Relaxed crystal structures

Pb(N3)Br (Pnma), relaxed in r2SCAN:
{"group": "Pnma", "cell": {"a": 7.948, "b": 4.262, "c": 11.265}, "sites": [["Pb", "4c", 0.2279, 0.25, 0.0686], ["N", "4c", 0.0019, 0.25, 0.8954], ["N", "4c", 0.0698, 0.25, 0.8009], ["N", "4c", 0.138, 0.25, 0.7105], ["Br", "4c", 0.1485, 0.25, 0.4018]]}

Mg(N3)2 (Pnnm), relaxed in r2SCAN:
{"group": "Pnnm", "cell": {"a": 7.787, "b": 7.438, "c": 3.32}, "sites": [["Mg", "2a", 0, 0, 0], ["N", "4g", 0.175, 0.0505, 0.5], ["N", "4g", 0.3021, 0.1378, 0.5], ["N", "4g", 0.428, 0.2193, 0.5]]}

Zn(N3)2 (I-42d), relaxed in r2SCAN:
{"group": "I-42d", "cell": {"a": 5.301, "c": 18.36}, "sites": [["Zn", "4a", 0, 0, 0], ["N", "8d", 0.2171, 0.25, 0.125], ["N", "16e", 0.2268, 0.1948, 0.0635]]}

Ca(N3)2 (Ccce), relaxed in r2SCAN:
{"group": "Ccce", "origin": 1, "cell": {"a": 6.143, "b": 10.203, "c": 5.978}, "sites": [["Ca", "4a", 0, 0, 0], ["N", "8h", 0.25, 0.25, 0.2781], ["N", "16i", 0.1937, 0.1403, 0.2804]]}

La(N3)3 (P-1), relaxed in r2SCAN:
{"group": "P-1", "cell": {"a": 8.443, "b": 6.411, "c": 4.569, "alpha": 69.15, "beta": 59.66, "gamma": 72.86}, "sites": [["La", "1f", 0.5, 0, 0.5], ["N", "1a", 0, 0, 0], ["N", "2i", 0.1603, 0.977, 0.83], ["N", "2i", 0.3581, 0.4317, 0.4169], ["N", "2i", 0.3909, 0.615, 0.2945], ["N", "2i", 0.4244, 0.8027, 0.1693]]}

Ca(N3)2 (C2/m), relaxed in r2SCAN:
{"group": "C2/m", "cell": {"a": 6.105, "b": 6.142, "c": 5.75, "beta": 116.2}, "sites": [["Ca", "2a", 0, 0, 0], ["N", "4h", 0, 0.2538, 0.5], ["N", "8j", 0.8641, 0.2521, 0.2789]]}

Sr(N3)2 (Ccce), relaxed in r2SCAN:
{"group": "Ccce", "origin": 1, "cell": {"a": 6.359, "b": 10.583, "c": 6.279}, "sites": [["Sr", "4a", 0, 0, 0], ["N", "8h", 0.25, 0.25, 0.2841], ["N", "16i", 0.2011, 0.1432, 0.2855]]}
